Relaxed structures from a DFT study of an O vacancy near the interface of amorphous HfO2 on amorphous InGaZn4O7

They can include metastable forms and reference structures, such as a clean host or a free molecule. Learned potentials proposed many of the starting structures, and made any amorphous part.

A reaction's end (Ga11HHf40In11O156Zn44, charge +1), relaxed in r2SCAN:
263
Lattice="11 0 0 0 11 0 0 0 26.5684" pbc="T T T"
O 4.39 8.592 0.184
O 10.98 7.108 0.531
O 2.989 6.443 0.638
In 1.444 2.513 0.884
O 9.722 9.482 0.867
O 6.754 8.971 0.966
Zn 7.354 7.117 1.104
Zn 0.145 10.78 1.076
O 6.185 5.558 1.291
O 1.885 9.958 1.371
Zn 5.896 1.824 1.481
O 1.264 4.481 1.48
Zn 2.863 8.333 1.464
O 5.183 0.001 1.553
In 7.998 10.507 1.586
O 10.841 1.558 2.045
Zn 4.434 5.995 1.981
Zn 3.315 0.049 2.147
Zn 10.171 7.902 2.168
O 7.796 1.449 2.274
O 2.618 1.846 2.491
O 5.383 3.283 2.601
Zn 5.543 9.12 2.579
O 8.895 4.129 2.681
Zn 6.923 4.396 2.698
Ga 9.283 2.364 2.789
O 8.426 7.256 2.776
O 4.23 7.783 2.891
Zn 1.458 5.183 3.224
O 3.437 5.414 3.613
O 0.107 6.524 3.64
O 7.055 9.973 3.594
Zn 0.971 1.841 3.736
In 3.718 3.217 3.756
O 10.259 9.19 3.9
O 3.989 10.561 3.994
In 9.04 5.72 4.127
Zn 5.78 0.246 4.385
O 1.7 3.53 4.442
O 9.941 1.881 4.525
Zn 8.222 8.713 4.475
O 7.088 4.891 4.626
Ga 3.603 7.033 4.624
O 2.183 8.36 4.564
Zn 10.139 10.946 4.73
Ga 0.396 7.969 4.764
O 5.021 2.059 5.031
O 1.271 0.303 5.095
Ga 2.738 10.032 5.168
Zn 6.359 3.369 5.469
O 8.277 7.207 5.67
O 5.047 7.386 5.713
Zn 1.046 4.699 5.923
O 10.05 4.972 5.864
Zn 9.557 3.08 6.113
Zn 6.526 6.151 6.098
O 8.89 10.387 6.106
O 2.388 6.104 6.253
O 6.006 10.851 6.382
Ga 1.181 1.36 6.646
O 0.091 7.944 6.572
O 7.763 2.427 6.728
Zn 5.368 8.99 6.74
Zn 4.674 1.308 6.772
Ga 7.689 0.509 6.933
O 0.458 3.006 6.927
O 5.343 4.505 6.87
O 3.296 9.5 6.882
In 9.465 6.584 7.329
O 2.85 1.141 7.401
Zn 10.202 9.572 7.375
Zn 3.71 5.308 7.481
Zn 1.99 7.675 7.545
O 0.092 0.312 7.705
O 7.624 5.535 7.962
O 6.351 8.353 8.345
In 6.581 3.661 8.409
O 5.23 2.027 8.503
Ga 2.663 10.47 8.464
O 7.707 0.281 8.747
Zn 0.64 3.894 8.72
O 10.691 5.583 8.733
O 3.488 6.911 8.839
O 9.406 8.395 8.756
O 1.457 9.1 8.833
O 2.603 4.16 8.878
Zn 3.315 2.372 9.204
Ga 0.234 0.935 9.443
Zn 4.633 8.37 9.439
Zn 5.748 0.55 9.614
In 6.731 6.47 9.597
O 4.196 10.263 9.59
O 2.038 0.785 9.831
O 10.671 2.608 9.812
In 7.714 9.354 9.798
O 5.337 4.908 10.02
In 10.954 8.947 10.315
Zn 8.263 1.368 10.418
O 7.362 3.134 10.401
In 3.279 5.524 10.443
O 10.107 10.881 10.387
Ga 10.28 5.925 10.466
O 8.425 6.133 10.871
O 6.044 8.004 10.851
O 4.064 2.116 11.037
O 0.539 7.115 11.089
O 6.899 10.992 11.088
Zn 5.565 3.373 11.352
O 8.935 8.877 11.508
In 3.322 10.998 11.519
Zn 8.407 4.281 11.63
O 10.405 4.56 11.723
Zn 10.765 2.639 11.77
O 1.581 9.801 11.931
O 2.268 4.612 12.071
O 3.7 6.892 12.105
Zn 2.058 7.961 12.194
Zn 9.416 10.638 12.243
O 9.076 1.609 12.279
Zn 2.728 2.688 12.385
Zn 8.294 7.385 12.537
Ga 5.161 7.954 12.556
O 4.693 9.741 12.588
Zn 6.362 10.79 12.928
O 1.009 1.835 12.976
Zn 0.544 5.468 13.067
O 5.131 4.028 13.159
O 3.691 0.949 13.449
O 6.538 7.041 13.416
O 8.173 4.118 13.561
Zn 3.471 5.148 13.6
Zn 1.052 10.873 13.675
O 6.526 1.628 13.761
Ga 8.256 2.284 13.839
O 1.371 7.134 13.806
O 9.559 6.653 13.852
O 10.205 9.992 13.889
Zn 6.47 5.093 13.975
Zn 10.716 8.135 14.322
O 7.122 9.619 14.292
O 2.942 3.227 14.388
O 10.933 4.276 14.645
Zn 4.074 10.268 14.591
Hf 4.793 2.248 14.653
O 4.492 8.205 14.735
O 2.182 9.745 14.901
Hf 1.132 2.699 14.985
O 9.292 1.534 15.16
Hf 9.276 5.269 15.33
Hf 8.717 10.35 15.349
O 3.101 5.765 15.44
Hf 2.567 7.724 15.436
Hf 6.489 7.844 15.514
O 0.942 0.856 15.601
O 7.258 5.897 15.605
O 4.753 0.695 15.996
O 5.111 3.762 16.032
O 8.488 8.33 16.016
O 8.203 3.778 16.24
O 0.612 8.041 16.173
O 7.529 0.476 16.557
O 10.165 10.05 16.691
O 1.865 3.275 16.816
Hf 1.251 10.27 16.834
O 5.392 6.56 17.024
O 5.857 9.103 16.99
Hf 3.407 4.606 17.091
O 9.82 6.037 17.121
Hf 8.746 2.083 17.201
O 2.856 8.745 17.226
Hf 6.611 4.712 17.382
Hf 10.02 8.04 17.439
Hf 5.82 0.063 17.629
O 10.298 3.528 18.021
O 1.921 0.645 18.078
Hf 4.46 7.904 18.194
O 10.137 1.078 18.328
O 7.256 2.821 18.339
O 2.987 6.186 18.308
Hf 0.922 2.271 18.522
O 4.903 4.258 18.499
O 7.706 5.756 18.771
O 8.549 8.615 18.755
O 0.14 9.428 18.779
O 4.691 9.867 18.937
O 7.455 0.228 19.022
O 5.065 1.477 19.187
O 2.337 3.754 19.244
Hf 9.592 5.057 19.179
O 0.346 6.858 19.359
Hf 9.288 10.534 19.461
O 5.665 7.437 19.826
Hf 4.22 3.222 20.085
Hf 1.882 5.645 20.063
Hf 7.239 1.936 20.335
O 8.704 3.538 20.346
Hf 7.712 7.657 20.295
Hf 1.082 8.72 20.38
O 0.664 1.903 20.532
Hf 4.318 10.961 20.506
O 2.799 7.578 20.565
O 2.332 10.329 20.558
O 10.988 4.618 20.71
O 9.034 0.982 20.869
O 9.031 6.354 20.948
O 5.936 3.389 21.107
O 8.796 9.321 21.117
H 0.027 10.354 21.149
O 3.376 1.66 21.233
O 3.613 5.003 21.196
O 6.134 0.475 21.405
Hf 10.052 2.667 21.55
Hf 4.726 7.404 21.645
Hf 1.662 0.716 21.923
O 4.589 9.463 21.913
O 0.038 8.066 22.06
O 6.749 8.18 22.138
O 1.417 5.95 22.289
O 5.909 5.948 22.538
Hf 10.271 5.851 22.471
O 7.85 2.499 22.637
Hf 9.864 9.887 22.818
O 10.851 1.075 22.935
Hf 6.309 10.144 22.887
O 1.747 3.238 22.96
Hf 6.567 4.075 22.968
Hf 2.958 4.688 23.131
O 1.742 9.761 23.053
O 10.31 3.897 23.166
O 3.604 7.224 23.333
O 8.321 5.476 23.488
Hf 1.587 7.728 23.469
O 8.181 10.827 23.46
O 4.643 3.52 23.648
O 8.885 8.27 23.762
O 2.346 1.032 23.881
Hf 7.154 7.117 24.042
O 5.668 0.596 24.249
O 10.991 6.72 24.447
Hf 0.56 2.452 24.502
Hf 7.787 1.479 24.635
O 5.93 8.839 24.562
O 10.811 9.671 24.725
O 2.482 5.685 24.846
Hf 4.042 1.946 24.921
Zn 9.155 4.136 24.884
O 7.205 3.525 24.951
O 9.565 2.051 25.069
Hf 1.856 10.425 25.081
O 5.64 6.077 25.177
O 2.203 8.4 25.283
Hf 3.97 7.155 25.463
O 2.394 2.959 25.636
Hf 9.881 8.1 25.631
O 10.984 4.1 25.714
O 3.674 0.07 25.827
O 8.178 7.07 25.892
O 0.809 0.901 26.081
Zn 5.951 4.411 26.247
Hf 5.533 10.172 26.163
O 7.314 0.327 26.266
O 5.141 2.621 26.41
Hf 1.123 5.629 26.398

A reaction's end (Ga11HHf40In11O156Zn44, charge +1), relaxed in r2SCAN:
263
Lattice="11 0 0 0 11 0 0 0 26.5684" pbc="T T T"
O 4.387 8.633 0.014
O 3.046 6.453 0.555
O 0.077 7.15 0.558
O 9.724 9.488 0.934
In 1.559 2.53 0.951
O 6.745 8.966 0.95
Zn 7.388 7.125 1.065
O 1.948 9.974 1.092
Zn 0.059 10.864 1.131
O 6.181 5.597 1.179
Zn 5.894 1.875 1.491
O 1.316 4.503 1.454
Zn 2.971 8.334 1.452
O 5.295 0.009 1.565
In 7.973 10.504 1.655
Zn 4.444 5.921 1.98
Zn 3.415 0.053 2.134
O 10.867 1.603 2.071
Zn 10.167 7.903 2.231
O 7.785 1.474 2.268
O 2.664 1.798 2.533
O 5.289 3.392 2.478
O 8.878 4.142 2.63
Zn 6.904 4.414 2.642
O 8.422 7.214 2.709
Zn 5.611 9.049 2.66
Ga 9.275 2.385 2.808
O 4.248 7.757 2.824
Zn 1.428 5.184 3.238
O 3.416 5.417 3.582
O 0.089 6.531 3.62
O 7.075 9.953 3.619
Zn 0.968 1.84 3.78
In 3.733 3.236 3.803
O 10.266 9.187 3.912
O 4.006 10.499 3.957
In 9.011 5.723 4.111
Zn 5.784 0.247 4.383
O 1.683 3.543 4.412
O 9.923 1.881 4.531
O 2.182 8.356 4.487
O 7.049 4.892 4.565
Ga 3.569 6.999 4.639
Zn 8.252 8.805 4.649
Zn 10.161 10.951 4.745
Ga 0.405 7.955 4.771
O 5.057 2.052 4.99
O 1.27 0.287 5.096
Ga 2.74 10.012 5.155
Zn 6.406 3.361 5.474
O 5.065 7.397 5.631
O 8.272 7.189 5.66
O 10.046 4.965 5.839
Zn 1.039 4.691 5.922
Zn 9.56 3.077 6.13
Zn 6.507 6.135 6.077
O 8.881 10.335 6.091
O 2.406 6.104 6.203
O 5.995 10.842 6.373
O 0.105 7.921 6.577
Ga 1.176 1.345 6.661
O 7.767 2.402 6.725
Zn 5.357 8.974 6.705
Zn 4.676 1.329 6.758
O 5.337 4.481 6.848
Ga 7.686 0.487 6.919
O 0.461 3.001 6.929
O 3.275 9.45 6.866
In 9.463 6.55 7.319
O 2.853 1.101 7.385
Zn 10.227 9.553 7.379
Zn 3.692 5.262 7.465
Zn 1.99 7.66 7.544
O 0.049 0.322 7.713
O 7.629 5.497 7.922
O 6.344 8.321 8.303
In 6.59 3.619 8.391
O 5.203 2.006 8.52
Ga 2.664 10.444 8.453
O 7.706 0.254 8.737
Zn 0.63 3.868 8.73
O 10.676 5.553 8.744
O 3.458 6.882 8.82
O 9.396 8.38 8.75
O 1.438 9.091 8.838
O 2.594 4.135 8.862
Zn 3.297 2.346 9.206
Zn 4.62 8.341 9.359
Ga 0.228 0.917 9.462
In 6.707 6.43 9.538
Zn 5.765 0.496 9.563
O 4.199 10.232 9.579
O 2.038 0.757 9.823
In 7.697 9.324 9.775
O 10.717 2.595 9.891
O 5.313 4.891 10.032
In 10.907 8.918 10.289
Zn 8.256 1.341 10.414
O 7.335 3.094 10.412
In 3.256 5.486 10.424
O 10.113 10.87 10.433
Ga 10.251 5.888 10.471
O 6.04 7.988 10.805
O 8.389 6.113 10.863
O 3.976 2.131 11.087
O 0.504 7.093 11.098
O 6.892 10.966 11.093
Zn 5.524 3.34 11.324
In 3.348 0.006 11.493
O 8.91 8.871 11.527
Zn 8.375 4.249 11.599
Zn 10.751 2.618 11.846
O 10.367 4.547 11.77
O 1.601 9.814 11.952
O 2.216 4.61 12.099
O 3.668 6.873 12.132
Zn 2.035 7.95 12.119
O 9.059 1.589 12.293
Zn 9.356 10.615 12.274
Ga 5.13 7.971 12.438
Zn 2.655 2.683 12.455
Zn 8.2 7.367 12.476
O 4.671 9.742 12.606
Zn 6.349 10.765 12.93
Zn 0.572 5.498 13.027
O 5.084 4.016 13.149
O 0.927 1.812 13.2
O 6.429 7.085 13.431
O 3.645 0.957 13.49
O 8.133 4.101 13.55
Zn 3.462 5.191 13.568
Zn 1.006 10.832 13.567
O 6.477 1.606 13.759
Ga 8.202 2.254 13.819
O 9.443 6.695 13.835
O 1.281 7.25 13.776
Zn 6.418 5.108 13.917
O 10.16 10.024 13.986
Zn 10.602 8.144 14.312
O 2.91 3.256 14.442
O 7.093 9.614 14.352
Hf 4.762 2.275 14.639
Zn 3.992 10.344 14.648
O 10.964 4.347 14.679
O 4.369 8.373 14.871
O 9.229 1.483 15.138
Hf 1.099 2.779 15.112
O 1.996 10.017 15.065
Hf 9.207 5.257 15.225
O 3.032 5.92 15.376
Hf 2.446 7.866 15.382
Hf 8.67 10.295 15.444
Hf 6.444 7.861 15.499
O 7.191 5.893 15.568
O 4.735 0.773 16.042
O 5.115 3.838 15.976
O 8.177 3.741 16.176
O 0.481 8.086 16.179
O 8.39 8.319 16.163
O 0.67 1.259 16.309
O 7.524 0.475 16.614
O 1.981 3.453 16.898
Hf 3.465 4.82 17.013
O 9.629 5.996 17.03
O 5.28 6.556 16.958
O 5.838 9.13 17.02
O 9.993 10.047 16.984
Hf 1.146 10.323 17.024
Hf 8.822 2.081 17.132
O 2.748 8.781 17.227
Hf 6.601 4.653 17.271
Hf 5.803 0.101 17.649
Hf 10.024 7.924 17.554
O 10.319 3.489 17.918
Hf 4.404 8.001 18.078
O 7.252 2.763 18.245
O 2.017 0.553 18.326
Hf 0.989 2.243 18.412
O 4.904 4.31 18.439
O 2.942 6.243 18.389
O 10.108 1.099 18.473
O 7.617 5.716 18.748
O 0.331 9.29 18.801
O 4.587 9.924 18.94
O 0.107 6.483 19.027
O 7.374 0.114 19.094
Hf 9.583 4.996 19.069
O 8.661 8.482 19.14
O 5.085 1.534 19.21
O 2.272 3.748 19.406
Hf 9.287 10.546 19.421
O 5.483 7.415 19.746
Hf 4.245 3.358 20.046
Hf 1.714 5.648 20.023
Hf 7.494 7.268 20.224
Hf 7.176 1.956 20.261
O 8.681 3.452 20.257
Hf 4.345 0.027 20.527
O 0.629 1.894 20.541
Hf 1.109 9.057 20.618
O 10.914 4.532 20.697
O 2.526 7.581 20.743
O 8.884 0.942 20.89
O 2.362 10.563 20.851
O 8.911 6.122 20.951
O 5.976 3.521 21.052
O 10.229 9.831 21.144
O 3.668 5.13 21.209
O 3.535 1.834 21.288
O 6.077 0.561 21.455
Hf 9.96 2.566 21.493
Hf 4.515 7.287 21.518
H 10.155 7.999 21.597
O 10.966 7.471 21.695
O 4.691 9.34 21.815
O 7.3 8.481 21.942
Hf 1.811 1.137 22.032
O 6.158 6.209 22.227
O 1.405 5.705 22.332
Hf 10.228 5.608 22.407
O 7.803 2.594 22.643
O 1.124 9.412 22.764
Hf 6.393 10.13 22.805
Hf 6.614 4.201 22.919
O 10.907 1.107 22.997
O 1.857 3.024 23.039
Hf 2.979 4.624 23.133
O 10.326 3.728 23.168
Hf 10.061 10.17 23.181
O 3.616 7.074 23.292
Hf 1.555 7.552 23.386
O 8.387 5.509 23.49
O 8.206 10.94 23.457
O 4.725 3.585 23.616
O 9.115 8.417 23.799
O 2.46 0.653 23.944
Hf 7.328 7.267 23.945
O 5.682 0.577 24.257
O 0.045 6.734 24.483
O 6.075 8.867 24.458
Hf 0.484 2.432 24.634
Hf 7.695 1.538 24.672
O 2.52 5.609 24.83
Hf 4.085 1.935 24.897
O 7.265 3.618 24.927
Zn 9.157 4.164 24.93
O 5.743 6.1 24.933
O 10.939 9.835 25.02
O 9.523 2.013 25.126
O 2.303 8.399 25.067
Hf 4.031 7.105 25.39
Hf 2.003 10.375 25.511
O 2.42 2.917 25.602
O 10.972 4.137 25.695
Hf 9.966 8.153 25.722
O 8.234 7.157 25.831
O 3.789 0.223 26.029
O 0.835 0.986 26.18
Zn 6.002 4.465 26.177
Hf 5.615 10.198 26.164
O 7.384 0.31 26.261
O 5.264 2.619 26.305
Hf 1.165 5.648 26.399

A reaction's end (Ga11HHf40In11O156Zn44, charge +1), relaxed in HSE06:
263
Lattice="11 0 0 0 11 0 0 0 26.5684" pbc="T T T"
O 4.39 8.594 0.169
O 10.977 7.106 0.522
O 2.982 6.451 0.625
In 1.457 2.51 0.879
O 9.722 9.485 0.871
O 6.754 8.968 0.956
Zn 7.355 7.108 1.095
Zn 0.154 10.784 1.071
O 6.177 5.555 1.292
Zn 2.862 8.341 1.446
O 1.883 9.962 1.407
Zn 5.907 1.816 1.461
O 1.27 4.475 1.46
O 5.175 10.997 1.54
In 7.993 10.499 1.565
O 10.86 1.571 2.037
Zn 4.428 6.018 1.976
Zn 3.314 0.06 2.165
O 7.824 1.432 2.246
Zn 10.178 7.894 2.169
O 2.625 1.862 2.485
O 5.396 3.257 2.606
Zn 5.539 9.133 2.564
O 8.893 4.118 2.69
Zn 6.917 4.395 2.701
Ga 9.295 2.358 2.773
O 8.437 7.235 2.773
O 4.222 7.796 2.888
Zn 1.469 5.177 3.205
O 3.448 5.418 3.611
O 0.113 6.514 3.65
O 7.057 9.966 3.583
Zn 0.979 1.849 3.738
In 3.73 3.218 3.745
O 10.262 9.177 3.912
O 3.985 10.564 4.008
In 9.046 5.702 4.128
Zn 5.777 0.232 4.404
O 1.72 3.537 4.431
Zn 8.226 8.671 4.42
O 9.948 1.878 4.506
O 7.093 4.885 4.625
Ga 3.61 7.038 4.619
O 2.183 8.353 4.591
Zn 10.135 10.942 4.734
Ga 0.395 7.956 4.773
O 5.013 2.077 5.04
O 1.279 0.309 5.103
Ga 2.736 10.029 5.177
Zn 6.362 3.373 5.493
O 8.287 7.194 5.665
O 5.052 7.395 5.703
Zn 1.05 4.687 5.916
O 10.051 4.964 5.86
Zn 9.567 3.068 6.104
Zn 6.527 6.152 6.085
O 8.903 10.423 6.126
O 2.391 6.092 6.264
O 6.012 10.86 6.39
O 0.082 7.932 6.576
Ga 1.191 1.348 6.66
O 7.768 2.43 6.741
Zn 4.675 1.32 6.778
Zn 5.365 8.989 6.755
Ga 7.688 0.519 6.948
O 0.467 2.993 6.925
O 5.359 4.517 6.892
O 3.297 9.508 6.889
In 9.464 6.571 7.324
O 2.856 1.134 7.413
Zn 10.188 9.566 7.37
Zn 3.71 5.306 7.499
Zn 1.991 7.663 7.553
O 0.129 0.287 7.723
O 7.631 5.537 7.987
In 6.582 3.671 8.423
O 6.346 8.353 8.365
O 5.243 2.036 8.509
Ga 2.663 10.463 8.476
Zn 0.64 3.892 8.723
O 10.678 5.579 8.736
O 7.704 0.271 8.756
O 9.395 8.391 8.753
O 1.47 9.085 8.85
O 2.607 4.156 8.902
O 3.491 6.9 8.858
Zn 3.322 2.364 9.214
Ga 0.252 0.92 9.454
Zn 4.631 8.363 9.463
Zn 5.742 0.538 9.606
In 6.737 6.469 9.606
O 4.193 10.257 9.602
O 2.051 0.775 9.84
O 10.695 2.59 9.816
In 7.708 9.351 9.8
O 5.347 4.915 10.032
In 10.937 8.935 10.286
Zn 8.245 1.366 10.43
O 7.359 3.137 10.403
O 10.13 10.865 10.392
In 3.297 5.519 10.454
Ga 10.271 5.927 10.465
O 8.423 6.128 10.876
O 6.053 7.991 10.857
O 4.065 2.106 11.048
O 0.506 7.132 11.091
O 6.898 10.985 11.086
Zn 5.559 3.367 11.358
O 8.923 8.874 11.494
In 3.328 10.992 11.531
Zn 8.416 4.279 11.63
O 10.411 4.561 11.714
Zn 10.762 2.636 11.771
O 1.599 9.817 11.95
O 2.285 4.621 12.078
O 3.695 6.916 12.08
Zn 2.042 7.964 12.188
Zn 9.425 10.624 12.236
O 9.075 1.604 12.279
Zn 2.733 2.692 12.394
Zn 8.293 7.386 12.538
Ga 5.157 7.954 12.552
O 4.696 9.738 12.594
Zn 6.354 10.794 12.928
O 1.013 1.847 12.982
Zn 0.53 5.472 13.077
O 5.133 4.029 13.169
O 6.529 7.048 13.423
O 3.705 0.948 13.454
O 8.174 4.113 13.561
Zn 3.467 5.134 13.62
Zn 1.052 10.871 13.682
O 6.526 1.63 13.763
Ga 8.252 2.282 13.834
O 1.372 7.14 13.808
O 9.557 6.65 13.861
O 10.196 9.991 13.891
Zn 6.48 5.096 13.974
Zn 10.715 8.135 14.331
O 7.125 9.625 14.298
O 2.944 3.217 14.402
Zn 4.068 10.267 14.603
Hf 4.795 2.247 14.657
O 10.926 4.273 14.652
O 4.485 8.203 14.746
O 2.18 9.748 14.923
Hf 1.128 2.697 14.985
O 9.271 1.535 15.163
Hf 9.272 5.27 15.343
Hf 2.562 7.726 15.442
Hf 8.715 10.353 15.355
O 3.087 5.766 15.453
Hf 6.485 7.85 15.513
O 0.93 0.859 15.6
O 7.26 5.902 15.608
O 4.762 0.7 16.001
O 5.103 3.767 16.038
O 8.488 8.335 16.019
O 8.193 3.786 16.247
O 0.609 8.043 16.18
O 7.533 0.472 16.572
O 10.166 10.049 16.689
O 1.849 3.278 16.815
Hf 1.246 10.272 16.837
O 5.398 6.564 17.024
O 5.854 9.105 16.99
Hf 3.396 4.601 17.099
O 9.819 6.043 17.134
Hf 8.741 2.088 17.202
O 2.855 8.738 17.233
Hf 6.598 4.714 17.378
Hf 10.012 8.049 17.436
Hf 5.823 0.063 17.634
O 10.285 3.522 18.016
O 1.909 0.654 18.073
Hf 4.468 7.91 18.19
O 10.126 1.08 18.327
O 7.252 2.819 18.338
O 2.994 6.186 18.313
Hf 0.912 2.276 18.518
O 4.895 4.252 18.496
O 7.694 5.755 18.772
O 8.55 8.62 18.76
O 0.131 9.435 18.78
O 4.695 9.868 18.937
O 7.449 0.226 19.03
O 5.066 1.473 19.192
O 2.337 3.756 19.228
Hf 9.563 5.039 19.182
O 0.383 6.89 19.382
Hf 9.286 10.537 19.463
O 5.665 7.447 19.831
Hf 4.213 3.219 20.082
Hf 1.891 5.653 20.058
Hf 7.228 1.931 20.331
O 8.696 3.533 20.345
Hf 7.712 7.663 20.293
Hf 1.08 8.712 20.373
O 0.655 1.91 20.53
Hf 4.317 10.96 20.505
O 2.805 7.578 20.578
O 2.333 10.329 20.557
O 10.979 4.627 20.695
O 9.025 0.985 20.866
O 9.035 6.356 20.927
O 5.929 3.386 21.103
O 8.793 9.325 21.118
H 0.021 10.359 21.14
O 3.368 1.656 21.219
O 3.6 4.984 21.192
O 6.126 0.474 21.406
Hf 10.041 2.657 21.55
Hf 4.728 7.421 21.648
Hf 1.654 0.715 21.909
O 4.593 9.469 21.919
O 0.033 8.067 22.057
O 6.748 8.18 22.136
O 1.414 5.952 22.284
Hf 10.275 5.846 22.447
O 5.899 5.955 22.542
O 7.843 2.501 22.633
Hf 9.863 9.881 22.821
O 10.852 1.08 22.929
Hf 6.32 10.144 22.884
O 1.747 3.249 22.974
Hf 6.563 4.08 22.955
O 1.72 9.765 23.04
O 10.305 3.901 23.149
Hf 2.957 4.696 23.127
O 3.595 7.216 23.326
O 8.319 5.486 23.464
Hf 1.578 7.728 23.461
O 8.185 10.835 23.46
O 4.638 3.527 23.643
O 8.876 8.285 23.771
O 2.348 1.033 23.862
Hf 7.153 7.117 24.042
O 5.675 0.599 24.242
O 10.989 6.728 24.438
Hf 0.559 2.456 24.499
Hf 7.782 1.485 24.627
O 5.934 8.846 24.551
O 10.814 9.666 24.724
O 2.478 5.692 24.843
Hf 4.042 1.944 24.909
O 7.202 3.534 24.933
Zn 9.153 4.138 24.862
O 9.559 2.063 25.058
Hf 1.855 10.432 25.053
O 5.636 6.092 25.176
O 2.209 8.413 25.263
Hf 3.961 7.16 25.453
O 2.395 2.947 25.636
Hf 9.88 8.1 25.627
O 10.986 4.106 25.696
O 3.674 0.067 25.801
O 8.185 7.06 25.885
O 0.814 0.901 26.069
Zn 5.947 4.416 26.235
Hf 5.531 10.173 26.155
O 7.308 0.327 26.257
O 5.144 2.62 26.392
Hf 1.118 5.627 26.387
